Relaxed structures from a DFT study of interstitial H in amorphous In-Sn-Zn oxide (In:Sn:Zn = 3:1:2)

They can include metastable forms and reference structures, such as a clean host or a free molecule. Learned potentials proposed many of the starting structures, and made any amorphous part.

A periodic cell (HIn30O85Sn10Zn20, charge +1), relaxed in r2SCAN:
146
Lattice="12.2567 0 0 0 12.2567 0 0 0 12.2567" pbc="T T T"
Zn 2.649 3.274 0.194
O 7.735 3.485 0.19
O 9.602 6.101 0.177
In 11.608 10.319 0.239
O 9.421 0.892 0.38
Zn 7.797 7.152 0.373
O 11.079 3.442 0.58
O 6.002 6.399 0.717
O 0.164 0.018 0.789
O 1.005 9.047 0.884
O 0.044 6.362 1.08
Sn 7.647 1.456 1.157
Sn 9.336 4.342 1.205
Sn 6.07 4.353 1.312
In 4.847 9.801 1.277
O 3.835 0.874 1.569
O 2.89 6.434 1.611
Zn 10.442 7.443 1.564
O 10.332 9.625 1.666
In 10.923 1.183 1.846
In 2.057 11.949 1.761
In 8.155 9.769 1.925
O 1.96 3.467 1.99
In 0.128 4.404 2.018
O 7.769 5.033 2.227
O 7.566 12.008 2.248
O 6.246 2.531 2.304
Sn 1.296 7.559 2.266
O 8.603 7.624 2.271
O 3.177 10.323 2.321
O 9.152 2.494 2.442
Zn 5.785 6.983 2.644
O 6.129 8.974 2.63
O 10.46 4.941 2.941
O 5.142 5.09 2.941
In 3.139 4.814 3.195
O 11.645 7.855 3.227
O 11.786 2.561 3.325
In 4.802 1.229 3.373
O 10.631 11.996 3.5
O 1.606 0.479 3.605
O 1.087 5.657 3.644
Zn 8.275 6.248 3.723
In 10.866 9.805 3.77
Zn 1.592 2.354 3.943
O 2.373 8.138 3.873
O 8.475 10.076 4.009
O 3.595 2.811 4.111
Sn 10 3.223 4.21
In 8.421 12.231 4.21
In 3.058 10.194 4.357
Zn 6.747 3.208 4.506
In 11.305 6.232 4.513
O 6.547 6.924 4.473
O 0.67 10.221 4.487
O 4.522 11.8 4.558
Zn 0.059 12.17 4.594
O 6.605 1.265 4.705
O 8.317 4.278 4.774
In 6.731 9.021 4.777
O 9.424 1.602 5.247
O 9.454 6.802 5.329
O 4.683 9.062 5.311
O 3.51 5.417 5.39
In 2.09 6.897 5.482
O 10.88 4.313 5.696
O 1.523 2.971 5.898
O 10.702 9.675 5.91
In 5.509 6.005 5.996
O 5.624 3.828 6.072
In 3.592 3.268 6.238
In 5.54 0.208 6.304
O 0.175 6.475 6.254
O 8.175 11.76 6.394
O 2.659 10.616 6.465
O 0.346 12.159 6.544
In 0.632 9.8 6.577
In 9.007 5.141 6.696
O 7.524 8.744 6.665
Zn 2.261 0.208 6.826
In 0.406 4.4 6.82
O 3.826 1.273 6.948
In 9.527 8.235 6.969
Zn 10.018 11.086 7.013
Sn 8.657 1.405 7.146
O 2.335 8.167 7.105
Sn 4.083 9.319 7.216
O 7.036 5.645 7.48
O 8.619 3.321 7.591
O 4.827 7.346 7.584
O 5.449 10.768 7.634
O 6.695 1.378 7.697
Zn 6.615 3.563 7.746
Zn 7.399 10.337 7.796
O 10.274 0.503 7.873
O 9.906 6.496 8.145
O 12.044 8.746 8.149
In 12.151 1.253 8.189
O 1.647 5.628 8.242
Zn 12.219 6.844 8.359
O 9.367 9.832 8.474
O 0.091 3.3 8.577
O 3.541 3.432 8.688
O 1.755 0.538 8.86
In 3.062 7.056 8.901
Zn 3.491 1.496 8.99
In 6.396 6.906 9.038
O 3.655 9.295 9.278
Zn 1.877 4.067 9.398
O 6.811 8.844 9.574
Zn 11.22 9.594 9.63
O 8.765 1.597 9.728
H 9.057 2.53 9.677
O 6.322 3.297 9.665
O 7.358 11.318 9.781
O 4.73 0.278 9.895
In 6.71 1.122 9.854
O 4.639 6.086 10.04
In 5.349 10.356 10.042
O 11.746 5.958 10.101
Zn 4.663 4.103 10.193
O 9.655 4.195 10.265
Sn 9.778 6.276 10.266
O 11.73 1.366 10.415
O 7.738 6.164 10.487
Sn 8.487 9.707 10.475
Zn 7.732 4.168 10.587
O 9.973 8.259 10.603
In 11.571 3.523 10.685
O 0.516 10.373 10.682
Zn 9.973 0.517 10.808
O 2.173 7.226 10.829
In 1.222 0.255 10.902
O 10.126 10.856 10.987
O 2.864 1.749 11.281
O 1.292 4.187 11.252
In 2.269 9.314 11.34
Zn 0.749 6.157 11.547
Sn 4.377 0.502 11.933
O 6.248 1.374 11.945
O 2.705 11.398 11.943
O 4.147 8.635 12.016
In 4.038 6.551 12.079
O 5.467 11.056 12.057
O 4.446 4.233 12.228
O 7.715 9.131 12.248

A periodic cell (HIn30O85Sn10Zn20, charge +1), relaxed in HSE06:
146
Lattice="12.2567 0 0 0 12.2567 0 0 0 12.2567" pbc="T T T"
Zn 2.644 3.284 0.186
O 7.731 3.49 0.194
O 9.584 6.094 0.163
In 11.602 10.325 0.262
O 9.438 0.905 0.414
Zn 7.801 7.156 0.364
O 11.067 3.489 0.568
O 6.007 6.389 0.703
O 0.158 0.006 0.813
O 0.987 9.035 0.914
O 0.038 6.367 1.081
Sn 7.655 1.466 1.162
Sn 9.327 4.349 1.203
Sn 6.072 4.352 1.311
In 4.831 9.804 1.285
O 3.863 0.835 1.571
O 2.871 6.43 1.601
Zn 10.442 7.431 1.575
O 10.338 9.637 1.692
In 2.066 11.954 1.766
In 10.918 1.155 1.89
In 8.164 9.755 1.926
O 1.944 3.486 1.987
In 0.111 4.412 2.009
O 7.764 5.035 2.22
O 7.59 12.026 2.249
O 6.244 2.529 2.283
Sn 1.286 7.542 2.278
O 8.602 7.622 2.268
O 3.18 10.336 2.341
O 9.149 2.519 2.433
Zn 5.801 6.978 2.63
O 6.126 8.977 2.613
O 10.453 4.955 2.942
O 5.126 5.097 2.91
In 3.134 4.826 3.178
O 11.644 7.851 3.242
O 11.755 2.573 3.309
In 4.804 1.234 3.368
O 10.63 11.983 3.532
O 1.561 0.506 3.571
O 1.081 5.663 3.625
Zn 8.277 6.244 3.727
In 10.882 9.8 3.784
Zn 1.593 2.373 3.916
O 2.355 8.134 3.877
O 8.447 10.074 4
O 3.604 2.817 4.088
Sn 9.99 3.241 4.196
In 8.414 12.218 4.205
In 3.067 10.184 4.366
Zn 6.755 3.193 4.538
In 11.308 6.229 4.518
O 6.539 6.921 4.472
O 0.674 10.221 4.51
O 4.477 11.835 4.573
Zn 0.075 12.164 4.619
O 6.582 1.255 4.707
O 8.316 4.282 4.775
In 6.73 9.008 4.765
O 9.384 1.621 5.208
O 9.463 6.792 5.333
O 4.695 9.082 5.309
O 3.521 5.427 5.367
In 2.101 6.893 5.484
O 10.875 4.308 5.689
O 1.536 3.022 5.864
O 10.701 9.664 5.915
In 5.511 6 5.996
O 5.609 3.83 6.083
In 3.59 3.263 6.201
O 0.194 6.453 6.24
In 5.511 0.222 6.306
O 8.196 11.766 6.376
O 2.666 10.596 6.472
O 7.527 8.758 6.646
In 0.639 9.805 6.584
O 0.355 12.151 6.576
In 9.007 5.141 6.697
In 0.397 4.395 6.818
Zn 2.275 0.176 6.877
O 3.814 1.293 6.96
In 9.51 8.238 6.957
Zn 10.019 11.089 7.021
Sn 8.654 1.407 7.104
O 2.36 8.154 7.098
Sn 4.098 9.307 7.21
O 7.035 5.647 7.472
O 8.614 3.311 7.565
O 4.839 7.339 7.574
O 5.449 10.773 7.61
O 6.712 1.361 7.689
O 10.276 0.542 7.832
Zn 6.618 3.559 7.751
Zn 7.4 10.347 7.781
O 9.894 6.507 8.13
In 12.147 1.245 8.214
O 1.653 5.644 8.239
O 12.087 8.77 8.161
Zn 12.236 6.861 8.352
O 9.369 9.832 8.468
O 0.092 3.291 8.563
O 3.539 3.438 8.727
O 1.749 0.543 8.886
In 3.071 7.069 8.906
Zn 3.488 1.511 9.011
In 6.397 6.907 9.032
O 3.696 9.284 9.258
Zn 1.864 4.083 9.386
O 6.816 8.837 9.578
Zn 11.225 9.573 9.646
H 9.068 2.503 9.671
O 6.335 3.286 9.669
In 6.722 1.116 9.849
O 8.771 1.58 9.756
O 7.354 11.305 9.775
O 4.742 0.289 9.902
O 4.642 6.105 10.044
In 5.358 10.362 10.02
O 11.739 5.984 10.091
Zn 4.685 4.117 10.194
O 9.676 4.197 10.24
Sn 9.777 6.273 10.247
O 11.742 1.362 10.427
O 7.749 6.151 10.448
Sn 8.487 9.703 10.465
Zn 7.755 4.157 10.584
O 9.953 8.25 10.579
In 11.569 3.517 10.69
O 0.512 10.362 10.72
Zn 9.982 0.513 10.846
O 2.173 7.239 10.823
In 1.226 0.243 10.918
O 10.12 10.842 11
O 1.275 4.185 11.244
O 2.865 1.723 11.317
In 2.246 9.301 11.399
Zn 0.742 6.162 11.538
Sn 4.388 0.487 11.934
O 6.273 1.327 11.947
O 5.431 11.024 12.037
O 2.696 11.392 11.957
In 4.043 6.549 12.086
O 4.106 8.619 12.066
O 4.453 4.237 12.231
O 7.746 9.14 12.246

A periodic cell (HIn30O85Sn10Zn20, charge -1), relaxed in r2SCAN:
146
Lattice="12.2567 0 0 0 12.2567 0 0 0 12.2567" pbc="T T T"
O 7.684 9.16 0.009
O 7.795 3.433 0.137
Zn 2.635 3.295 0.24
O 9.695 6.1 0.227
Zn 7.793 7.142 0.248
O 9.374 0.904 0.332
In 11.571 10.31 0.251
O 11.101 3.357 0.638
O 6.006 6.404 0.707
O 0.975 9.005 0.902
O 0.159 12.244 0.897
Sn 7.612 1.437 1.146
O 0.089 6.292 1.09
Sn 9.342 4.324 1.182
Sn 6.097 4.355 1.276
In 4.837 9.81 1.28
O 3.83 0.797 1.622
Zn 10.371 7.453 1.585
O 2.91 6.474 1.675
O 10.309 9.595 1.661
In 10.861 1.213 1.812
In 8.134 9.774 1.947
In 2.043 11.929 1.881
O 1.967 3.501 2.04
In 0.107 4.388 2.068
O 6.198 2.521 2.214
O 7.782 5.009 2.206
O 8.506 7.609 2.241
Sn 1.248 7.53 2.279
O 3.147 10.255 2.344
O 7.56 12.009 2.289
O 9.131 2.486 2.464
Zn 5.901 7.008 2.633
O 6.109 9.025 2.656
O 5.183 5.117 2.918
O 10.439 4.917 2.969
In 3.18 4.879 3.226
O 11.589 7.824 3.218
In 4.763 1.322 3.376
O 11.76 2.55 3.38
O 10.544 12.058 3.472
O 1.597 0.577 3.721
O 1.059 5.634 3.695
Zn 8.268 6.251 3.725
In 10.824 9.811 3.778
O 2.24 8.095 3.938
Zn 1.554 2.485 3.961
O 8.626 10.046 4.001
O 3.58 2.89 4.148
Sn 9.957 3.195 4.252
In 8.357 12.197 4.321
In 3.072 10.019 4.356
O 0.593 10.301 4.406
Zn 12.165 0.012 4.514
In 11.305 6.209 4.535
O 6.58 7.012 4.494
O 4.115 11.98 4.622
O 6.503 1.294 4.665
Zn 6.773 3.197 4.689
O 8.301 4.323 4.79
In 6.694 9.158 4.83
H 6.437 11.007 5.016
O 9.464 6.821 5.329
O 9.307 1.639 5.35
O 3.544 5.476 5.397
O 4.598 8.92 5.37
In 2.069 6.878 5.579
O 10.861 4.309 5.729
Zn 2.462 0.267 5.796
O 1.526 3.067 5.918
In 5.524 6.124 6.027
O 10.711 9.724 5.955
O 5.605 3.913 6.124
In 5.548 0.139 6.26
In 3.595 3.32 6.298
O 0.14 6.478 6.315
O 0.515 0.037 6.377
O 2.628 10.581 6.415
In 0.597 10 6.558
O 8.265 11.809 6.574
In 8.997 5.185 6.72
O 7.523 8.757 6.697
O 3.792 1.264 6.84
In 0.354 4.409 6.91
In 9.514 8.262 6.966
Zn 10.029 11.098 7.118
O 2.329 8.116 7.208
Sn 4.017 9.311 7.273
Sn 8.716 1.43 7.414
O 7.039 5.683 7.494
O 6.645 1.394 7.647
O 8.597 3.392 7.638
O 4.855 7.369 7.676
O 5.387 10.749 7.669
Zn 6.587 3.579 7.775
Zn 7.362 10.344 7.818
O 10.45 0.522 7.902
In 0.113 1.19 8.115
O 12.112 8.89 8.148
O 1.718 5.575 8.238
O 9.878 6.542 8.159
Zn 0.051 6.984 8.334
O 9.373 9.81 8.524
O 0.168 3.233 8.622
O 3.584 3.308 8.726
Zn 3.436 1.294 8.789
O 1.756 0.384 9.004
In 3.103 7.011 8.957
In 6.447 6.849 9.129
O 3.602 9.288 9.341
Zn 1.944 4.013 9.412
O 8.65 1.569 9.632
O 6.79 8.817 9.615
O 6.375 3.283 9.684
Zn 11.215 9.608 9.655
In 6.622 1.048 9.808
O 7.302 11.263 9.768
O 4.655 0.233 9.91
O 11.812 6.191 10.042
O 4.664 6.03 10.08
In 5.319 10.301 10.089
Zn 4.727 4.042 10.231
Zn 8.174 3.468 10.335
O 9.859 4.281 10.333
Sn 9.827 6.32 10.291
O 11.714 1.3 10.483
Sn 8.477 9.7 10.495
O 7.831 6.276 10.573
Zn 9.878 0.543 10.702
In 11.636 3.375 10.729
O 10.007 8.308 10.69
O 0.498 10.343 10.746
O 2.22 7.184 10.887
In 1.201 0.229 10.995
O 10.093 10.892 10.999
O 1.288 4.185 11.248
O 2.797 1.731 11.415
In 2.257 9.293 11.371
Zn 0.732 6.143 11.537
O 6.205 1.356 11.921
Sn 4.33 0.495 11.95
O 4.162 8.631 12.022
O 2.686 11.36 12.032
In 4.038 6.538 12.114
O 5.453 11.067 12.075
O 4.429 4.229 12.249

A periodic cell (HIn30O85Sn10Zn20, charge -1), relaxed in HSE06:
146
Lattice="12.2567 0 0 0 12.2567 0 0 0 12.2567" pbc="T T T"
O 7.71 9.166 0.002
O 7.798 3.438 0.147
Zn 2.631 3.305 0.235
O 9.68 6.088 0.223
Zn 7.797 7.141 0.22
O 9.378 0.926 0.346
In 11.57 10.318 0.271
O 11.085 3.378 0.64
O 6.016 6.391 0.692
O 0.961 8.991 0.925
O 0.155 12.239 0.92
Sn 7.613 1.446 1.148
O 0.087 6.288 1.087
Sn 9.333 4.327 1.194
Sn 6.097 4.355 1.283
In 4.82 9.817 1.288
O 3.865 0.748 1.63
Zn 10.36 7.443 1.593
O 2.889 6.47 1.674
O 10.311 9.598 1.67
In 10.847 1.208 1.832
In 8.138 9.762 1.942
In 2.05 11.936 1.883
O 1.953 3.517 2.041
In 0.094 4.396 2.061
O 6.186 2.514 2.182
O 7.776 5.006 2.211
O 8.492 7.607 2.242
Sn 1.232 7.513 2.29
O 7.581 12.027 2.287
O 3.147 10.269 2.362
O 9.13 2.502 2.467
Zn 5.939 7.011 2.616
O 6.108 9.039 2.642
O 5.168 5.132 2.889
O 10.437 4.92 2.975
In 3.178 4.889 3.213
O 11.578 7.815 3.225
In 4.766 1.324 3.375
O 11.742 2.554 3.373
O 10.536 12.066 3.482
O 1.596 0.586 3.71
O 1.053 5.644 3.677
Zn 8.274 6.248 3.74
In 10.811 9.808 3.783
Zn 1.557 2.494 3.941
O 2.209 8.108 3.946
O 8.622 10.051 3.985
O 3.594 2.895 4.127
Sn 9.957 3.201 4.25
In 8.355 12.196 4.312
In 3.093 10.008 4.36
O 0.552 10.309 4.412
Zn 12.172 0.014 4.51
In 11.312 6.205 4.541
O 6.575 7.018 4.496
O 4.113 11.985 4.631
O 6.485 1.292 4.665
Zn 6.795 3.18 4.752
O 8.31 4.32 4.8
In 6.69 9.164 4.821
H 6.437 11.01 4.995
O 9.276 1.653 5.334
O 9.478 6.807 5.338
O 3.554 5.491 5.375
O 4.601 8.923 5.375
In 2.084 6.883 5.576
O 10.868 4.303 5.727
Zn 2.468 0.252 5.803
O 1.547 3.112 5.892
In 5.529 6.126 6.027
O 10.692 9.713 5.96
O 5.595 3.921 6.145
In 5.538 0.147 6.261
In 3.601 3.316 6.265
O 0.165 6.459 6.304
O 0.522 0.043 6.389
O 2.615 10.545 6.4
In 0.574 10.029 6.541
O 8.262 11.819 6.563
In 9.004 5.18 6.724
O 7.529 8.773 6.676
O 3.788 1.276 6.84
In 0.359 4.406 6.908
In 9.496 8.258 6.96
Zn 10.006 11.092 7.125
O 2.359 8.081 7.221
Sn 4.017 9.298 7.273
Sn 8.711 1.429 7.402
O 7.043 5.689 7.488
O 6.652 1.385 7.646
O 8.594 3.383 7.616
O 5.375 10.749 7.647
O 4.871 7.363 7.67
Zn 6.595 3.585 7.791
Zn 7.355 10.348 7.808
O 10.449 0.538 7.866
In 0.102 1.18 8.133
O 9.857 6.548 8.148
O 12.149 8.926 8.144
O 1.72 5.583 8.248
Zn 0.101 7.015 8.321
O 9.371 9.803 8.523
O 0.163 3.221 8.605
Zn 3.435 1.306 8.795
O 3.583 3.312 8.757
O 1.746 0.407 9.025
In 3.125 7.006 8.965
In 6.455 6.856 9.121
O 3.636 9.279 9.333
Zn 1.927 4.011 9.401
O 8.653 1.557 9.625
O 6.794 8.819 9.617
O 6.391 3.273 9.695
Zn 11.222 9.584 9.667
In 6.631 1.045 9.808
O 7.3 11.258 9.76
O 4.664 0.246 9.916
O 11.808 6.243 10.029
O 4.679 6.044 10.088
In 5.325 10.312 10.063
Zn 4.746 4.052 10.234
Zn 8.195 3.457 10.348
O 9.881 4.288 10.309
Sn 9.833 6.322 10.271
O 11.72 1.294 10.494
O 7.847 6.28 10.543
Sn 8.479 9.699 10.485
Zn 9.876 0.537 10.721
In 11.628 3.358 10.739
O 9.988 8.302 10.673
O 0.496 10.329 10.779
O 2.23 7.184 10.884
In 1.205 0.218 11.006
O 10.088 10.881 11.009
O 1.264 4.175 11.242
In 2.242 9.277 11.418
O 2.794 1.704 11.464
Zn 0.729 6.144 11.523
O 6.223 1.311 11.922
Sn 4.338 0.479 11.953
O 2.676 11.352 12.043
In 4.042 6.534 12.128
O 4.121 8.612 12.078
O 5.418 11.035 12.053
O 4.433 4.235 12.255

A periodic cell (HIn30O85Sn10Zn20, charge -1), relaxed in r2SCAN:
146
Lattice="12.2567 0 0 0 12.2567 0 0 0 12.2567" pbc="T T T"
O 7.734 9.145 0.008
O 7.789 3.4 0.13
Zn 2.661 3.282 0.236
In 11.551 10.265 0.226
O 9.411 0.894 0.332
O 9.723 6.153 0.254
Zn 7.8 7.141 0.295
O 11.159 3.356 0.624
O 6.003 6.41 0.725
O 0.145 12.209 0.806
O 0.976 9.01 0.935
Sn 7.649 1.445 1.142
Sn 9.387 4.315 1.089
O 0.152 6.286 1.1
Sn 6.131 4.343 1.254
In 4.8 9.788 1.321
O 3.9 0.701 1.619
Zn 10.376 7.473 1.638
O 3.012 6.542 1.727
O 10.303 9.643 1.719
In 10.916 1.201 1.799
In 2.048 11.889 1.782
O 2.012 3.516 2.038
In 8.116 9.792 1.952
In 0.137 4.377 2.085
O 7.834 5.017 2.129
O 6.259 2.532 2.29
Sn 1.288 7.517 2.323
O 8.52 7.638 2.295
O 7.577 12.018 2.268
O 9.156 2.469 2.428
O 3.121 10.231 2.382
Zn 5.824 6.977 2.64
O 6.1 8.997 2.67
O 10.452 4.928 2.943
O 5.224 5.049 2.921
In 3.209 4.842 3.244
O 11.605 7.853 3.234
In 4.786 1.233 3.373
O 11.763 2.55 3.352
O 1.584 0.556 3.533
O 10.587 12.039 3.505
O 1.089 5.705 3.644
Zn 8.284 6.197 3.695
In 10.882 9.845 3.81
Zn 1.594 2.412 3.987
O 2.209 8.137 4.02
O 8.434 10.12 4.04
O 3.671 2.828 4.122
Sn 9.948 3.203 4.201
In 8.414 0.006 4.274
In 2.973 10.09 4.412
Zn 6.688 3.214 4.456
In 11.298 6.208 4.525
O 6.577 6.928 4.472
Zn 12.225 0.088 4.567
O 0.614 10.377 4.615
O 6.528 1.207 4.663
O 8.266 4.298 4.734
O 4.166 11.966 4.714
In 6.78 8.999 4.827
O 9.29 1.665 5.316
O 3.628 5.545 5.34
O 4.705 9.123 5.339
O 9.463 6.792 5.352
O 1.68 3.532 5.627
In 2.049 6.809 5.6
O 10.814 4.275 5.701
Zn 2.523 0.31 5.936
O 10.647 9.682 5.899
In 5.552 6.087 6.042
O 0.708 0.894 6.126
O 5.664 3.878 6.059
In 5.568 0.23 6.334
In 3.649 3.358 6.251
O 0.136 6.371 6.297
O 2.601 10.652 6.5
O 8.163 11.796 6.499
In 8.954 5.15 6.683
O 7.602 8.699 6.697
In 0.593 9.816 6.727
O 3.851 1.353 6.904
In 0.3 4.297 6.855
Zn 10.005 11.082 7.048
In 9.645 8.197 7.059
O 2.291 8.191 7.16
Sn 4.047 9.369 7.247
Sn 8.704 1.439 7.361
O 7.001 5.644 7.524
O 4.843 7.405 7.63
O 5.455 10.782 7.614
O 10.429 0.544 7.735
O 6.666 1.426 7.683
O 8.607 3.391 7.676
Zn 6.573 3.554 7.763
Zn 7.385 10.282 7.82
H 12.185 11.057 7.916
In 0.107 1.081 8.112
O 11.8 8.502 8.056
O 1.748 5.61 8.235
O 9.799 6.405 8.216
Zn 0.042 6.726 8.402
O 9.365 9.843 8.517
O 0.218 3.196 8.588
O 3.628 3.362 8.733
Zn 3.471 1.366 8.856
In 3.117 7.059 8.94
O 1.816 0.425 9.011
In 6.46 6.842 9.135
O 3.64 9.292 9.308
Zn 1.966 4.031 9.379
O 8.675 1.516 9.608
O 6.819 8.804 9.592
Zn 11.265 9.589 9.561
O 6.373 3.255 9.685
In 6.654 1.009 9.83
O 7.297 11.231 9.818
O 4.684 0.207 9.916
O 11.779 5.94 10.107
O 4.67 6.063 10.074
Zn 4.757 4.07 10.235
In 5.345 10.245 10.159
Zn 8.175 3.405 10.276
Sn 9.801 6.28 10.327
O 11.722 1.306 10.428
O 9.808 4.233 10.536
Sn 8.519 9.683 10.488
O 7.81 6.278 10.621
O 10.049 8.278 10.645
Zn 9.907 0.536 10.714
In 11.672 3.41 10.68
O 0.499 10.275 10.706
O 2.209 7.186 10.877
In 1.199 0.211 10.967
O 10.117 10.877 10.994
O 1.352 4.16 11.233
O 2.819 1.693 11.448
In 2.244 9.27 11.399
Zn 0.763 6.102 11.556
Sn 4.364 0.467 11.946
O 6.223 1.346 11.941
O 4.184 8.643 11.993
O 2.696 11.325 11.995
In 4.052 6.543 12.112
O 5.474 11.036 12.124
O 4.458 4.23 12.244

A periodic cell (HIn30O85Sn10Zn20, charge -1), relaxed in HSE06:
146
Lattice="12.2567 0 0 0 12.2567 0 0 0 12.2567" pbc="T T T"
O 7.762 9.151 0.011
O 7.789 3.41 0.146
Zn 2.654 3.294 0.226
O 9.683 6.121 0.241
In 11.534 10.284 0.247
O 9.418 0.923 0.349
Zn 7.8 7.14 0.25
O 11.125 3.396 0.62
O 6.015 6.394 0.703
O 0.135 12.206 0.822
O 0.949 9.008 0.97
Sn 9.363 4.317 1.132
O 0.107 6.306 1.102
Sn 7.65 1.451 1.15
Sn 6.12 4.342 1.269
In 4.793 9.799 1.326
O 3.946 0.639 1.625
Zn 10.375 7.445 1.641
O 2.944 6.506 1.687
O 10.31 9.643 1.744
In 10.904 1.19 1.823
In 2.059 11.896 1.774
O 1.982 3.53 2.034
In 8.129 9.768 1.961
In 0.113 4.392 2.067
O 7.81 5.01 2.157
O 6.251 2.526 2.271
Sn 1.265 7.504 2.329
O 8.522 7.626 2.299
O 7.611 12.035 2.273
O 9.151 2.489 2.438
O 3.126 10.247 2.394
Zn 5.883 6.982 2.618
O 6.102 9.003 2.651
O 5.186 5.089 2.883
O 10.444 4.935 2.958
In 3.191 4.861 3.216
O 11.739 2.556 3.335
O 11.605 7.847 3.256
In 4.786 1.237 3.371
O 1.563 0.57 3.495
O 10.594 12.028 3.52
O 1.074 5.7 3.628
Zn 8.295 6.196 3.718
In 10.906 9.839 3.818
Zn 1.595 2.425 3.937
O 2.211 8.127 4.006
O 8.398 10.121 4.038
O 3.673 2.838 4.085
Sn 9.953 3.205 4.208
In 8.424 12.247 4.278
In 2.971 10.086 4.412
Zn 6.744 3.16 4.537
In 11.306 6.203 4.537
O 6.575 6.929 4.481
Zn 12.248 0.08 4.569
O 0.626 10.367 4.632
O 6.513 1.184 4.667
O 4.145 11.991 4.723
O 8.282 4.293 4.751
In 6.774 8.993 4.826
O 9.265 1.67 5.297
O 3.625 5.543 5.325
O 4.709 9.141 5.328
O 9.48 6.778 5.366
O 1.685 3.513 5.616
In 2.067 6.82 5.596
O 10.826 4.266 5.702
O 10.646 9.679 5.891
Zn 2.526 0.3 5.967
In 5.551 6.07 6.034
O 0.716 0.884 6.139
O 5.653 3.871 6.072
In 3.649 3.349 6.194
In 5.541 0.243 6.341
O 0.17 6.345 6.284
O 2.614 10.635 6.499
O 8.211 11.802 6.503
In 8.965 5.15 6.698
O 7.61 8.718 6.686
In 0.607 9.819 6.733
In 0.317 4.288 6.836
O 3.847 1.378 6.913
In 9.639 8.209 7.049
O 2.311 8.189 7.148
Zn 10.051 11.086 7.078
Sn 4.063 9.358 7.232
Sn 8.71 1.429 7.356
O 6.999 5.645 7.513
O 8.595 3.374 7.634
O 4.848 7.394 7.606
O 5.46 10.783 7.586
O 10.447 0.578 7.726
O 6.678 1.404 7.678
Zn 6.584 3.547 7.775
Zn 7.408 10.31 7.799
H 12.178 11.066 7.889
O 11.819 8.511 8.045
In 0.115 1.11 8.112
O 1.766 5.636 8.244
O 9.791 6.426 8.2
Zn 0.064 6.737 8.398
O 9.376 9.841 8.521
O 0.217 3.213 8.574
O 3.618 3.366 8.789
Zn 3.462 1.389 8.873
In 3.133 7.078 8.948
O 1.8 0.446 9.028
In 6.462 6.853 9.115
O 3.686 9.28 9.278
Zn 1.949 4.057 9.378
O 8.676 1.507 9.606
O 6.82 8.803 9.605
Zn 11.265 9.546 9.583
O 6.383 3.242 9.693
In 6.663 1.008 9.828
O 7.299 11.227 9.8
O 4.691 0.226 9.919
O 11.772 5.985 10.107
O 4.678 6.086 10.078
In 5.353 10.266 10.111
Zn 4.776 4.086 10.239
Zn 8.183 3.392 10.31
Sn 9.797 6.274 10.305
O 11.731 1.316 10.445
O 9.825 4.237 10.434
Sn 8.515 9.681 10.482
O 7.815 6.277 10.579
O 10.021 8.268 10.635
Zn 9.912 0.537 10.731
In 11.66 3.408 10.689
O 0.486 10.258 10.739
O 2.206 7.201 10.871
In 1.195 0.204 10.975
O 10.098 10.87 11.016
O 1.323 4.162 11.238
O 2.813 1.663 11.505
In 2.213 9.255 11.47
Zn 0.755 6.115 11.557
Sn 4.373 0.452 11.945
O 6.244 1.301 11.945
O 2.678 11.319 12
In 4.057 6.541 12.12
O 4.128 8.623 12.058
O 5.435 11 12.085
O 4.462 4.233 12.251
